Relaxed structures from a DFT study of a Si dangling bond (backed by two N and one O) near the interface of Si4O5N2 on Si(001)

They can include metastable forms and reference structures, such as a clean host or a free molecule. Learned potentials proposed many of the starting structures, and made any amorphous part.

A reaction's end (H8N22O55Si154), relaxed in r2SCAN:
239
Lattice="11.5491 0 0 0 11.5491 0 -0.5436 -0.5228 28.8671" pbc="T T T"
O 10.927 7.304 0.144
O 3.315 11.326 0.328
O 0.406 11.351 0.299
Si 10.311 11.42 0.499
Si 2.207 3.56 0.649
Si 9.314 3.845 0.562
O 5.148 6.027 0.587
Si 4.574 7.54 0.647
Si 4.957 11.257 0.631
Si 5.206 3.284 0.824
Si 9.488 7.451 0.996
Si 2.276 7.592 1.016
Si 1.855 11.354 1.121
Si 9.571 1.792 1.808
O 5.56 8.074 1.832
Si 5.478 5.24 2.03
Si 1.801 5.527 2.018
Si 9.563 9.581 1.958
Si 5.494 1.461 2.138
Si 1.845 1.831 2.229
Si 9.392 5.519 2.221
Si 5.542 9.663 2.285
Si 1.825 9.425 2.38
Si 7.593 1.722 3.26
Si 11.361 1.86 3.409
Si 7.4 5.607 3.407
Si 11.412 5.559 3.425
Si 7.625 9.651 3.386
Si 3.656 5.561 3.502
Si 11.345 9.457 3.513
Si 3.703 1.726 3.629
Si 3.696 9.566 3.738
Si 7.502 3.653 4.728
Si 7.504 7.609 4.7
Si 7.589 -0.066 4.814
Si 11.36 7.498 4.809
Si 11.367 11.45 4.781
Si 3.703 3.688 4.912
Si 11.383 3.704 4.857
Si 3.702 7.512 4.871
Si 3.646 11.449 5.049
Si 9.411 7.532 6.133
Si 9.481 -0.105 6.19
Si 1.75 3.684 6.234
Si 5.649 3.673 6.21
Si 9.418 3.702 6.159
Si 1.739 7.534 6.184
Si 5.645 7.556 6.18
Si 5.663 11.427 6.217
Si 1.671 -0.113 6.251
Si 5.651 5.627 7.548
Si 9.421 5.63 7.537
Si 1.71 9.475 7.532
Si 5.62 9.482 7.547
Si 9.447 9.479 7.506
Si 1.726 1.782 7.61
Si 5.629 1.768 7.589
Si 9.456 1.794 7.567
Si 1.746 5.629 7.575
Si 3.682 1.755 8.917
Si 7.538 1.761 8.94
Si 3.7 5.634 8.912
Si 7.535 5.631 8.946
Si 11.355 5.632 8.923
Si 3.65 9.497 8.866
Si 7.54 9.491 8.905
Si 11.358 9.486 8.9
Si 11.366 1.781 8.956
Si 3.66 7.598 10.249
Si -0.175 -0.16 10.309
Si 3.659 -0.167 10.279
Si 7.524 -0.159 10.315
Si -0.176 3.698 10.292
Si 3.684 3.679 10.257
Si 7.521 3.683 10.273
Si -0.174 7.588 10.27
Si 7.531 7.584 10.275
Si 9.435 3.646 11.615
Si 1.77 3.66 11.633
Si 5.597 3.687 11.626
Si 9.461 7.608 11.625
Si 5.583 7.662 11.604
Si 1.763 -0.17 11.683
Si 5.564 -0.159 11.658
Si 9.454 -0.154 11.679
Si 1.747 7.561 11.65
Si 9.476 5.616 12.839
Si 5.536 5.698 12.843
Si 5.561 1.759 13.013
Si 1.753 5.589 12.959
Si 1.743 1.756 13.057
Si 9.439 1.761 13.053
Si 1.801 9.463 13.077
Si 5.613 9.525 13.107
Si 9.445 9.495 13.072
Si 7.512 5.777 14.042
Si -0.219 5.439 14.244
Si 3.693 5.676 14.304
Si -0.189 1.708 14.438
Si 7.476 1.726 14.38
Si 3.671 1.812 14.433
Si -0.156 9.419 14.396
Si 3.711 9.46 14.524
Si 7.551 9.627 14.513
Si 7.321 3.86 15.284
Si -0.133 7.363 15.525
Si 7.522 7.551 15.591
Si 3.609 3.809 15.74
Si -0.192 -0.239 15.808
Si 3.731 -0.101 15.815
Si -0.273 3.614 15.83
Si 3.73 7.474 15.871
Si 7.613 -0.014 16.057
Si 9.058 3.859 16.747
Si 5.617 4.446 16.801
Si 9.478 7.086 16.775
Si 5.774 6.799 16.95
Si 1.678 6.879 16.922
Si 1.741 0.167 17.021
H 1.724 1.666 17.037
Si 1.696 4.368 17.053
Si 5.572 -0.041 17.314
N 9.271 5.43 17.41
Si 9.67 -0.045 17.476
O 8.295 2.76 17.78
O 1.362 7.849 18.219
O 5.355 10.112 18.216
N 5.64 1.345 18.433
O 6.033 3.954 18.351
N 9.758 7.633 18.417
O 10.229 1.112 18.533
O 1.978 3.688 18.53
O 6.273 6.971 18.513
O 9.457 10.232 18.465
Si 6.894 2.598 18.609
Si 9.686 6.004 18.946
Si 1.834 -0.063 19.357
Si 9.376 8.934 19.427
O 11.117 5.436 19.451
N 3.549 -0.103 19.621
O 3.405 8.665 19.562
Si 4.416 9.939 19.556
Si 1.794 8.372 19.681
Si 4.529 1.323 19.797
N 1.032 1.475 19.944
Si 7.132 7.058 19.887
Si 10.854 1.314 20.036
Si 1.902 3.022 20.011
N 7.787 8.661 20.023
O 7.397 2.314 20.112
N 8.475 5.919 20.129
N 1.173 9.985 20.051
N 3.471 2.537 20.569
O 1.346 7.095 20.664
O 7.543 -0.306 20.822
Si 0.432 5.696 20.807
O 10.362 9.022 20.766
O 5.397 9.699 20.82
O 10.593 -0.012 20.915
O 10.136 2.497 20.89
O 1.312 4.287 20.938
H 6.135 6.826 20.937
Si 7.001 9.739 21.08
Si 7.038 1.186 21.243
Si -0.11 10.189 21.186
N 5.355 1.167 21.347
H 3.495 4.851 21.695
Si 9.017 5.645 21.736
N 10.749 5.88 22.025
H 2.875 0.547 22.088
Si 3.869 1.624 22.085
O 8.632 4.156 22.233
Si 9.254 2.668 22.266
H 4.312 5.913 22.434
O 7.989 1.656 22.46
O 3.571 5.305 22.54
O 8.087 6.681 22.568
O 7.294 9.258 22.613
O 0.544 10.371 22.669
Si 7.221 7.805 23.329
O 5.627 7.405 23.378
O 10.181 2.432 23.555
O 3.965 2.037 23.656
H 1.663 5.44 23.663
Si 10.974 6.19 23.716
O 10.743 7.788 24.011
Si 1.018 10.884 24.163
H 7.081 4.368 24.345
N 0.884 5.526 24.318
O 2.524 -0.071 24.374
O 3.226 8.085 24.357
O 9.682 5.544 24.48
O 0.061 0.543 24.631
Si 4.706 7.514 24.717
Si 3.587 1.04 24.924
Si 10.497 1.666 24.937
N 7.828 7.745 24.927
N 0.881 9.47 25.117
N 7.12 4.952 25.169
Si 8.397 6.084 25.319
Si 10.897 8.757 25.309
O 4.92 0.272 25.433
O 4.612 6.036 25.405
O 9.79 9.922 25.431
O 9.212 0.928 25.597
Si 2.201 8.504 25.57
N 5.382 8.634 25.828
O 11.008 2.779 25.976
Si 1.366 5.571 25.975
Si 7.065 8.837 26.043
N 7.279 10.557 26.028
O 3.035 1.955 26.139
Si 5.746 5.143 26.176
Si 8.906 11.025 26.242
O 1.87 7.083 26.283
O 2.49 4.486 26.412
Si 5.942 -0.074 26.661
O 10.891 7.892 26.671
O 2.965 9.416 26.655
N 5.109 3.67 26.795
N 8.872 6.154 26.945
Si 3.411 3.294 27.012
N 0.006 5.255 26.985
Si 4.455 9.12 27.178
O 6.508 1.302 27.306
Si -0.383 3.616 27.338
O 6.303 6.031 27.429
Si 10.464 6.508 27.408
O 7.461 8.384 27.558
O 9.236 11.019 27.834
Si 6.092 2.755 27.93
N 5.112 10.549 27.891
Si 7.634 6.797 27.953
O 0.736 2.836 28.194
O 4.373 7.901 28.218
O 9.905 3.603 28.318
O 7.445 3.452 28.476
H 1.205 7.319 28.534
N 3.202 2.986 28.73

A reaction's end (H8N22O55Si154), relaxed in r2SCAN:
239
Lattice="11.5491 0 0 0 11.5491 0 -0.5436 -0.5228 28.8671" pbc="T T T"
O 10.927 7.296 0.167
O 0.405 11.349 0.296
O 3.312 11.321 0.319
Si 10.311 11.419 0.499
Si 2.203 3.557 0.647
Si 9.308 3.843 0.563
O 5.157 6.024 0.586
Si 4.579 7.535 0.649
Si 4.954 11.253 0.624
Si 5.202 3.284 0.822
Si 9.483 7.447 1.011
Si 2.28 7.586 1.01
Si 1.855 11.35 1.117
Si 9.569 1.789 1.807
O 5.567 8.072 1.828
Si 5.479 5.236 2.032
Si 1.799 5.524 2.016
Si 9.56 9.581 1.959
Si 5.492 1.458 2.13
Si 1.845 1.827 2.226
Si 9.388 5.511 2.226
Si 5.543 9.662 2.282
Si 1.825 9.421 2.373
Si 7.59 1.72 3.259
Si 11.361 1.858 3.407
Si 7.397 5.602 3.412
Si 11.411 5.555 3.425
Si 7.623 9.65 3.387
Si 3.655 5.558 3.499
Si 11.346 9.453 3.51
Si 3.703 1.723 3.625
Si 3.696 9.562 3.732
Si 7.501 3.648 4.73
Si 7.503 7.607 4.701
Si 7.588 -0.067 4.814
Si 11.36 7.496 4.808
Si 11.369 11.446 4.778
Si 3.704 3.685 4.909
Si 11.384 3.7 4.856
Si 3.703 7.51 4.868
Si 3.647 11.444 5.044
Si 9.412 7.529 6.132
Si 9.482 -0.108 6.188
Si 1.752 3.681 6.231
Si 5.648 3.67 6.211
Si 9.419 3.698 6.158
Si 1.74 7.531 6.181
Si 5.644 7.553 6.18
Si 1.673 11.432 6.246
Si 5.662 11.424 6.216
Si 5.651 5.623 7.549
Si 9.422 5.626 7.537
Si 1.713 9.473 7.528
Si 5.62 9.479 7.547
Si 9.448 9.476 7.505
Si 1.73 1.778 7.604
Si 5.629 1.765 7.589
Si 9.459 1.791 7.566
Si 1.748 5.626 7.573
Si 3.682 1.751 8.916
Si 7.54 1.758 8.938
Si 11.371 1.777 8.949
Si 3.7 5.631 8.912
Si 7.537 5.628 8.946
Si 11.358 5.629 8.921
Si 3.651 9.495 8.866
Si 7.541 9.488 8.905
Si 11.361 9.483 8.897
Si 3.662 7.595 10.249
Si -0.17 -0.162 10.303
Si 3.66 -0.169 10.279
Si 7.527 -0.161 10.315
Si -0.168 3.691 10.287
Si 3.684 3.674 10.257
Si 7.524 3.679 10.273
Si -0.17 7.586 10.266
Si 7.534 7.581 10.275
Si 9.444 3.637 11.608
Si 1.772 3.656 11.637
Si 5.597 3.682 11.624
Si 9.467 7.606 11.622
Si 5.584 7.66 11.604
Si 1.764 -0.171 11.683
Si 5.565 -0.159 11.656
Si 9.462 -0.154 11.673
Si 1.749 7.56 11.651
Si 9.494 5.607 12.825
Si 5.537 5.693 12.839
Si 5.561 1.757 13.015
Si 1.757 5.588 12.961
Si 1.743 1.751 13.062
Si 9.445 1.757 13.053
Si 1.802 9.463 13.077
Si 5.613 9.525 13.104
Si 9.454 9.498 13.065
Si 7.527 5.761 14.013
Si -0.213 5.44 14.249
Si 3.696 5.675 14.306
Si -0.189 1.703 14.447
Si 7.48 1.722 14.378
Si 3.673 1.808 14.438
Si -0.154 9.419 14.399
Si 3.712 9.461 14.524
Si 7.558 9.632 14.497
Si 7.331 3.858 15.278
Si -0.131 7.364 15.533
Si 7.542 7.544 15.537
Si 3.607 3.807 15.743
Si -0.197 -0.246 15.821
Si 3.731 -0.104 15.823
Si -0.268 3.614 15.835
Si 3.734 7.477 15.871
Si 7.612 -0.017 16.057
Si 9.063 3.864 16.748
Si 5.62 4.445 16.787
Si 9.473 7.09 16.775
Si 5.803 6.797 16.894
Si 1.683 6.883 16.928
Si 1.738 0.173 17.028
H 1.722 1.672 17.035
Si 1.699 4.375 17.063
Si 5.573 -0.044 17.324
N 9.28 5.433 17.411
Si 9.658 -0.051 17.489
O 8.299 2.762 17.779
O 1.366 7.847 18.23
O 5.363 10.117 18.239
O 6.039 3.96 18.336
N 5.641 1.35 18.433
O 6.441 6.992 18.389
N 9.742 7.644 18.418
O 10.229 1.109 18.538
O 1.972 3.712 18.549
O 9.406 10.239 18.487
Si 6.895 2.605 18.605
Si 9.68 6.013 18.949
Si 1.831 -0.049 19.364
Si 9.341 8.931 19.441
O 11.117 5.455 19.458
N 3.546 -0.096 19.622
O 3.401 8.68 19.576
Si 4.417 9.948 19.576
Si 1.795 8.38 19.69
Si 4.529 1.328 19.795
Si 7.101 7.034 19.86
Si 10.854 1.327 20.04
N 1.031 1.492 19.953
Si 1.911 3.043 20.029
O 7.398 2.322 20.109
N 8.467 5.923 20.128
N 7.761 8.636 20.063
N 1.163 9.994 20.054
N 3.471 2.53 20.571
O 1.341 7.109 20.683
O 7.547 -0.302 20.814
Si 0.432 5.707 20.814
O 5.831 6.667 20.772
O 10.342 9.034 20.773
O 10.59 0.004 20.924
O 10.132 2.513 20.89
O 5.387 9.732 20.853
O 1.311 4.3 20.971
Si 6.994 9.749 21.093
Si 7.04 1.189 21.236
Si -0.123 10.198 21.183
N 5.359 1.168 21.347
Si 9.004 5.655 21.73
H 5.66 6.823 21.708
N 10.739 5.875 22.029
H 2.889 0.539 22.093
Si 3.873 1.625 22.077
O 8.616 4.169 22.239
H 5.396 4.459 22.158
Si 9.244 2.683 22.262
O 7.99 1.66 22.458
O 8.103 6.723 22.561
O 7.317 9.306 22.639
O 0.53 10.373 22.671
H 5.144 4.364 22.851
O 5.678 7.437 23.381
Si 7.279 7.853 23.351
O 10.176 2.454 23.554
O 3.947 2.05 23.653
H 1.243 4.722 23.733
Si 10.96 6.168 23.715
O 10.8 7.753 24.069
Si 1.01 10.896 24.157
H 7.089 4.396 24.337
N 0.863 5.467 24.302
O 3.248 8.097 24.331
O 2.52 -0.069 24.369
O 9.652 5.542 24.466
O 0.062 0.565 24.624
Si 4.722 7.519 24.7
Si 3.586 1.039 24.916
Si 10.492 1.68 24.933
N 7.861 7.762 24.949
N 0.887 9.488 25.12
N 7.121 4.96 25.175
Si 8.398 6.087 25.335
Si 10.913 8.761 25.343
O 4.922 0.27 25.42
O 4.615 6.03 25.368
O 9.801 9.927 25.432
Si 2.207 8.508 25.534
O 9.215 0.934 25.597
N 5.394 8.623 25.829
O 11.008 2.8 25.968
Si 1.356 5.553 25.957
N 7.283 10.56 26.031
O 3.038 1.95 26.138
Si 7.073 8.841 26.059
Si 5.744 5.148 26.171
O 1.821 7.081 26.203
Si 8.911 11.029 26.241
O 2.485 4.472 26.382
O 2.969 9.387 26.644
Si 5.938 -0.074 26.655
O 10.889 7.92 26.72
N 5.104 3.677 26.791
Si 3.409 3.29 27.01
N 0.016 5.263 27.007
N 8.88 6.158 26.958
Si 4.458 9.108 27.175
O 6.497 1.305 27.3
Si -0.386 3.622 27.343
O 6.302 6.042 27.419
Si 10.472 6.518 27.431
O 7.461 8.387 27.575
O 9.237 11.024 27.833
Si 6.086 2.758 27.927
N 5.107 10.543 27.881
Si 7.635 6.797 27.962
O 0.732 2.833 28.19
O 4.373 7.89 28.215
O 9.9 3.599 28.318
O 7.441 3.453 28.472
H 1.223 7.308 28.519
N 3.198 2.991 28.725

A reaction's end (H8N22O55Si154), relaxed in r2SCAN:
239
Lattice="11.5491 0 0 0 11.5491 0 -0.5436 -0.5228 28.8671" pbc="T T T"
O 10.914 7.297 0.162
O 3.307 11.326 0.32
O 0.399 11.352 0.296
Si 10.304 11.419 0.497
Si 9.301 3.845 0.566
O 5.153 6.026 0.587
Si 4.575 7.537 0.648
Si 4.949 11.255 0.621
Si 2.199 3.56 0.651
Si 5.199 3.285 0.823
Si 9.47 7.45 1.002
Si 2.275 7.589 1.01
Si 1.849 11.353 1.116
Si 9.563 1.79 1.807
O 5.558 8.074 1.833
Si 5.473 5.238 2.033
Si 1.794 5.527 2.018
Si 9.554 9.581 1.958
Si 5.488 1.458 2.131
Si 1.839 1.828 2.228
Si 9.379 5.517 2.226
Si 5.536 9.665 2.282
Si 1.82 9.423 2.374
Si 7.585 1.721 3.26
Si 11.355 1.859 3.408
Si 7.391 5.605 3.414
Si 11.404 5.559 3.424
Si 7.617 9.653 3.387
Si 3.65 5.561 3.502
Si 11.34 9.455 3.51
Si 3.698 1.724 3.627
Si 3.69 9.566 3.735
Si 7.497 3.649 4.732
Si 7.498 7.61 4.702
Si 7.583 -0.066 4.816
Si 11.355 7.499 4.809
Si 11.363 11.448 4.78
Si 3.699 3.686 4.912
Si 11.378 3.703 4.856
Si 3.698 7.513 4.87
Si 3.642 11.447 5.048
Si 9.407 7.532 6.134
Si 9.477 -0.106 6.19
Si 1.746 3.683 6.234
Si 5.644 3.672 6.213
Si 9.414 3.7 6.161
Si 1.735 7.534 6.184
Si 5.64 7.556 6.182
Si 5.657 11.427 6.219
Si 1.667 -0.114 6.251
Si 9.418 5.629 7.539
Si 1.708 9.475 7.533
Si 5.617 9.482 7.549
Si 9.444 9.479 7.508
Si 1.724 1.781 7.61
Si 5.625 1.767 7.592
Si 9.454 1.793 7.569
Si 1.744 5.628 7.576
Si 5.648 5.627 7.55
Si 3.679 1.754 8.92
Si 7.536 1.76 8.943
Si 3.697 5.634 8.914
Si 7.533 5.63 8.948
Si 11.354 5.632 8.924
Si 3.648 9.497 8.869
Si 7.537 9.49 8.908
Si 11.357 9.486 8.902
Si 11.364 1.78 8.957
Si -0.174 -0.16 10.311
Si 3.659 -0.167 10.283
Si 7.523 -0.16 10.319
Si -0.175 3.696 10.294
Si 3.684 3.678 10.26
Si 7.522 3.682 10.276
Si -0.175 7.587 10.271
Si 3.66 7.597 10.253
Si 7.53 7.584 10.279
Si 9.437 3.646 11.619
Si 1.77 3.66 11.636
Si 5.597 3.686 11.63
Si 9.461 7.608 11.628
Si 5.582 7.661 11.609
Si 1.764 -0.17 11.687
Si 5.564 -0.159 11.663
Si 9.456 -0.155 11.682
Si 1.747 7.562 11.654
Si 9.479 5.616 12.843
Si 5.535 5.696 12.849
Si 5.561 1.759 13.02
Si 1.753 5.589 12.962
Si 1.747 1.757 13.06
Si 9.442 1.76 13.056
Si 1.803 9.464 13.081
Si 5.614 9.524 13.112
Si 9.45 9.495 13.075
Si 7.513 5.774 14.044
Si -0.216 5.445 14.251
Si 3.691 5.674 14.309
Si -0.185 1.711 14.44
Si 7.479 1.725 14.384
Si 3.673 1.814 14.442
Si -0.153 9.418 14.402
Si 3.712 9.455 14.53
Si 7.556 9.625 14.515
Si 7.328 3.858 15.292
Si -0.115 7.366 15.539
Si 7.531 7.549 15.59
Si -0.184 -0.236 15.809
Si 3.733 -0.103 15.82
Si -0.264 3.616 15.831
Si 3.605 3.812 15.753
Si 3.73 7.47 15.879
Si 7.621 -0.016 16.061
Si 9.069 3.862 16.75
Si 5.619 4.45 16.798
Si 9.49 7.088 16.772
Si 5.781 6.8 16.944
Si 1.69 6.868 16.949
Si 1.746 0.168 17.032
H 1.728 1.664 17.042
Si 1.692 4.372 17.072
Si 5.578 -0.046 17.314
N 9.29 5.431 17.413
Si 9.684 -0.036 17.479
O 8.297 2.769 17.788
O 1.375 7.842 18.243
O 5.357 10.109 18.221
N 5.649 1.341 18.435
O 6.022 3.954 18.36
N 9.771 7.637 18.415
O 10.242 1.121 18.538
O 1.92 3.648 18.532
O 6.306 6.992 18.501
O 9.48 10.238 18.467
Si 6.896 2.6 18.612
Si 9.71 6.009 18.945
O 3.711 5.761 19.252
Si 1.838 -0.059 19.37
Si 9.395 8.94 19.425
H 4.264 4.997 19.456
O 11.141 5.449 19.458
N 3.556 -0.106 19.628
H 4.199 6.517 19.595
O 3.419 8.659 19.595
Si 4.426 9.941 19.567
Si 1.8 8.366 19.704
Si 4.535 1.318 19.795
Si 7.162 7.071 19.879
Si 10.861 1.315 20.045
N 1.04 1.47 19.976
Si 1.903 3.031 20.03
N 7.807 8.673 20.022
O 7.393 2.328 20.119
N 8.493 5.924 20.124
N 1.185 9.986 20.063
N 3.483 2.539 20.56
O 1.331 7.12 20.71
O 7.553 -0.294 20.812
Si 0.449 5.701 20.821
O 10.374 9.019 20.77
O 5.415 9.702 20.824
O 10.59 -0.015 20.916
O 10.138 2.497 20.897
H 6.152 6.833 20.918
O 1.312 4.284 20.977
Si 7.021 9.749 21.078
Si 7.041 1.191 21.244
Si -0.105 10.191 21.189
N 5.36 1.163 21.351
Si 9.016 5.646 21.733
N 10.747 5.864 22.032
H 2.879 0.553 22.087
Si 3.873 1.629 22.076
O 8.617 4.158 22.226
Si 9.249 2.675 22.267
O 7.991 1.656 22.466
O 8.095 6.699 22.554
O 7.324 9.277 22.611
O 0.539 10.379 22.676
Si 7.232 7.821 23.321
O 5.642 7.435 23.364
O 3.948 2.061 23.648
O 10.177 2.454 23.561
H 1.24 4.714 23.744
Si 10.96 6.164 23.718
O 10.803 7.75 24.07
Si 1.011 10.899 24.165
H 7.08 4.379 24.338
N 0.862 5.464 24.308
O 3.229 8.098 24.333
O 2.52 -0.059 24.366
O 9.646 5.54 24.458
O 0.061 0.567 24.631
Si 4.709 7.519 24.685
Si 3.585 1.049 24.915
Si 10.489 1.679 24.942
N 7.836 7.753 24.923
N 0.88 9.493 25.127
N 7.11 4.956 25.167
Si 8.385 6.089 25.32
Si 10.907 8.762 25.341
O 4.92 0.281 25.417
O 4.602 6.033 25.368
O 9.79 9.923 25.426
Si 2.198 8.509 25.54
O 9.21 0.931 25.598
N 5.379 8.626 25.82
O 11.001 2.799 25.976
Si 1.35 5.555 25.963
Si 7.061 8.838 26.036
N 7.274 10.56 26.021
O 3.031 1.957 26.134
Si 5.733 5.15 26.164
O 1.811 7.084 26.211
Si 8.902 11.024 26.238
O 2.479 4.477 26.393
Si 5.934 -0.073 26.652
O 10.881 7.922 26.719
O 2.961 9.387 26.652
N 5.098 3.678 26.791
N 8.87 6.161 26.945
Si 3.404 3.293 27.013
N 0.007 5.264 27.009
Si 4.455 9.108 27.171
O 6.494 1.305 27.299
Si -0.393 3.625 27.349
O 6.293 6.042 27.413
Si 10.46 6.518 27.425
O 7.455 8.388 27.554
O 9.229 11.017 27.831
Si 6.082 2.759 27.925
Si 7.626 6.801 27.948
N 5.101 10.546 27.878
O 0.727 2.836 28.195
O 4.375 7.893 28.217
O 9.894 3.603 28.324
O 7.436 3.454 28.472
H 1.212 7.311 28.522
N 3.193 2.991 28.728

A reaction's end (H8N22O55Si154), relaxed in r2SCAN:
239
Lattice="11.5491 0 0 0 11.5491 0 -0.5436 -0.5228 28.8671" pbc="T T T"
O 10.92 7.294 0.163
O 3.311 11.327 0.332
O 0.402 11.351 0.299
Si 10.307 11.419 0.496
Si 9.303 3.843 0.564
O 5.148 6.025 0.592
Si 4.953 11.258 0.635
Si 2.197 3.557 0.651
Si 4.572 7.536 0.661
Si 5.196 3.281 0.823
Si 9.477 7.449 1.005
Si 2.273 7.587 1.015
Si 1.85 11.352 1.122
Si 9.566 1.79 1.807
O 5.556 8.069 1.847
Si 5.474 5.234 2.034
Si 1.795 5.524 2.02
Si 9.558 9.581 1.958
Si 5.49 1.461 2.139
Si 1.841 1.828 2.232
Si 9.385 5.515 2.224
Si 5.54 9.662 2.289
Si 1.821 9.422 2.378
Si 7.59 1.721 3.261
Si 11.356 1.859 3.409
Si 7.394 5.602 3.411
Si 11.407 5.557 3.425
Si 7.623 9.651 3.387
Si 3.652 5.559 3.502
Si 11.342 9.455 3.511
Si 3.7 1.725 3.63
Si 3.692 9.565 3.738
Si 7.501 3.649 4.731
Si 7.503 7.607 4.699
Si 7.588 -0.067 4.814
Si 11.359 7.497 4.808
Si 11.367 11.447 4.779
Si 3.702 3.686 4.913
Si 11.382 3.702 4.856
Si 3.702 7.511 4.87
Si 3.645 11.447 5.048
Si 9.411 7.53 6.132
Si 9.481 -0.107 6.188
Si 1.749 3.682 6.232
Si 5.648 3.671 6.211
Si 9.418 3.699 6.159
Si 1.739 7.532 6.181
Si 5.645 7.554 6.179
Si 1.671 11.434 6.248
Si 5.662 11.425 6.216
Si 5.653 5.625 7.547
Si 9.423 5.628 7.536
Si 1.713 9.473 7.529
Si 5.622 9.48 7.546
Si 9.449 9.477 7.504
Si 1.729 1.779 7.605
Si 5.631 1.765 7.588
Si 9.459 1.792 7.565
Si 1.749 5.627 7.572
Si 3.684 1.752 8.914
Si 7.542 1.758 8.938
Si 11.371 1.778 8.949
Si 3.702 5.632 8.909
Si 7.538 5.629 8.944
Si 11.359 5.63 8.92
Si 3.653 9.495 8.864
Si 7.543 9.489 8.904
Si 11.362 9.484 8.896
Si 3.666 7.596 10.247
Si -0.168 -0.161 10.302
Si 3.664 -0.169 10.276
Si 7.53 -0.16 10.313
Si -0.167 3.693 10.284
Si 3.69 3.675 10.253
Si 7.528 3.68 10.27
Si -0.168 7.586 10.264
Si 7.538 7.582 10.274
Si 9.447 3.639 11.607
Si 1.776 3.657 11.628
Si 5.602 3.682 11.621
Si 1.753 7.56 11.647
Si 9.47 7.606 11.621
Si 5.588 7.66 11.602
Si 1.768 -0.17 11.678
Si 5.57 -0.16 11.654
Si 9.465 -0.154 11.672
Si 9.497 5.609 12.826
Si 5.543 5.693 12.837
Si 5.568 1.757 13.012
Si 9.45 1.759 13.049
Si 1.761 5.586 12.954
Si 1.751 1.755 13.053
Si 1.807 9.464 13.071
Si 5.621 9.524 13.102
Si 9.459 9.497 13.064
Si 7.531 5.763 14.017
Si -0.205 5.438 14.244
Si 3.7 5.671 14.299
Si -0.178 1.709 14.436
Si 7.487 1.722 14.376
Si 3.678 1.811 14.431
Si -0.146 9.42 14.394
Si 3.717 9.462 14.516
Si 7.565 9.63 14.499
Si 7.338 3.857 15.276
Si -0.118 7.363 15.524
Si 7.551 7.544 15.548
Si 3.616 3.807 15.741
Si -0.182 -0.237 15.806
Si 3.737 -0.101 15.812
Si -0.258 3.612 15.832
Si 3.737 7.476 15.857
Si 7.624 -0.017 16.054
Si 9.072 3.857 16.746
Si 5.63 4.444 16.786
Si 9.492 7.08 16.768
Si 5.798 6.799 16.889
Si 1.694 6.878 16.924
Si 1.749 0.172 17.024
H 1.734 1.67 17.04
Si 1.708 4.37 17.064
Si 5.58 -0.043 17.308
N 9.292 5.426 17.41
Si 9.682 -0.041 17.475
O 8.305 2.758 17.776
O 1.387 7.846 18.227
O 5.358 10.108 18.208
O 6.047 3.957 18.337
N 5.649 1.343 18.427
O 6.357 7.015 18.42
N 9.775 7.633 18.408
O 10.243 1.115 18.531
O 1.985 3.708 18.55
O 9.473 10.233 18.461
Si 6.902 2.599 18.604
Si 9.707 6.006 18.945
Si 1.843 -0.058 19.36
Si 9.387 8.934 19.42
O 11.137 5.441 19.459
N 3.558 -0.11 19.615
O 3.427 8.648 19.591
Si 4.428 9.939 19.553
Si 1.807 8.368 19.691
Si 4.541 1.316 19.793
Si 7.155 7.052 19.826
N 1.045 1.482 19.95
Si 10.867 1.319 20.036
Si 1.925 3.032 20.029
N 7.8 8.653 20.011
O 7.404 2.311 20.106
N 8.487 5.929 20.12
N 1.189 9.983 20.056
N 3.484 2.516 20.569
O 1.363 7.092 20.68
O 7.558 -0.313 20.806
Si 0.444 5.693 20.822
H 5.152 7.057 20.831
O 10.373 9.02 20.76
O 5.413 9.693 20.812
O 10.606 -0.012 20.909
O 10.146 2.499 20.89
O 6.036 6.698 20.943
O 1.327 4.288 20.973
Si 7.02 9.73 21.072
Si 7.05 1.176 21.234
Si -0.102 10.188 21.184
N 5.369 1.147 21.344
Si 9.01 5.649 21.733
N 10.75 5.865 22.031
H 2.901 0.518 22.089
Si 3.882 1.606 22.076
O 8.623 4.157 22.217
Si 9.252 2.674 22.259
H 5.462 4.64 22.325
O 8.001 1.646 22.453
O 8.137 6.702 22.59
O 7.317 9.263 22.605
O 0.542 10.366 22.672
H 5.145 4.235 22.861
Si 7.223 7.808 23.322
O 5.633 7.451 23.413
O 3.95 2.04 23.648
O 10.178 2.454 23.556
H 1.25 4.724 23.745
Si 10.959 6.165 23.722
O 10.802 7.752 24.066
Si 1.008 10.891 24.165
H 7.048 4.42 24.327
N 0.865 5.471 24.31
O 2.518 -0.07 24.373
O 3.225 8.103 24.358
O 9.655 5.536 24.477
O 0.057 0.562 24.617
Si 4.702 7.525 24.725
Si 3.583 1.038 24.92
Si 10.49 1.677 24.935
N 7.833 7.756 24.93
N 0.875 9.491 25.135
N 7.108 4.962 25.178
Si 8.385 6.094 25.324
Si 10.901 8.759 25.341
O 4.916 0.271 25.428
O 4.593 6.039 25.404
O 9.788 9.924 25.427
O 9.211 0.931 25.595
Si 2.191 8.512 25.562
N 5.376 8.634 25.849
O 11.009 2.792 25.971
Si 1.349 5.555 25.967
Si 7.06 8.837 26.046
N 7.274 10.56 26.029
O 3.032 1.955 26.134
Si 5.734 5.154 26.181
O 1.807 7.083 26.227
Si 8.902 11.026 26.239
O 2.476 4.472 26.394
Si 5.936 -0.075 26.66
O 10.876 7.917 26.717
O 2.952 9.389 26.675
N 5.098 3.677 26.797
Si 3.404 3.291 27.014
N 0.005 5.259 27.01
N 8.868 6.158 26.951
Si 4.449 9.117 27.193
O 6.498 1.306 27.301
Si -0.393 3.618 27.344
O 6.294 6.039 27.434
Si 10.459 6.513 27.426
O 7.46 8.389 27.564
O 9.235 11.022 27.831
Si 6.081 2.757 27.928
N 5.102 10.553 27.893
Si 7.629 6.802 27.956
O 0.722 2.832 28.198
O 4.374 7.902 28.238
O 9.887 3.592 28.312
O 7.43 3.454 28.483
H 1.212 7.309 28.527
N 3.191 2.987 28.729
